Relaxed crystal structures

Ni3CuN (Pm-3m), relaxed in PBE:
{"group": "Pm-3m", "cell": {"a": 3.74}, "sites": [["Cu", "1a", 0, 0, 0], ["N", "1b", 0.5, 0.5, 0.5], ["Ni", "3c", 0, 0.5, 0.5]]}

Co3NiN (Pm-3m), relaxed in PBE:
{"group": "Pm-3m", "cell": {"a": 3.718}, "sites": [["Ni", "1a", 0, 0, 0], ["N", "1b", 0.5, 0.5, 0.5], ["Co", "3c", 0, 0.5, 0.5]]}

Co2NiPdN (P4/mmm), relaxed in PBE:
{"group": "P4/mmm", "cell": {"a": 3.783, "c": 3.843}, "sites": [["Pd", "1a", 0, 0, 0], ["N", "1d", 0.5, 0.5, 0.5], ["Ni", "1c", 0.5, 0.5, 0], ["Co", "2e", 0, 0.5, 0.5]]}

Co2NiPtN (P4/mmm), relaxed in PBE:
{"group": "P4/mmm", "cell": {"a": 3.777, "c": 3.863}, "sites": [["Pt", "1a", 0, 0, 0], ["N", "1d", 0.5, 0.5, 0.5], ["Ni", "1c", 0.5, 0.5, 0], ["Co", "2e", 0, 0.5, 0.5]]}
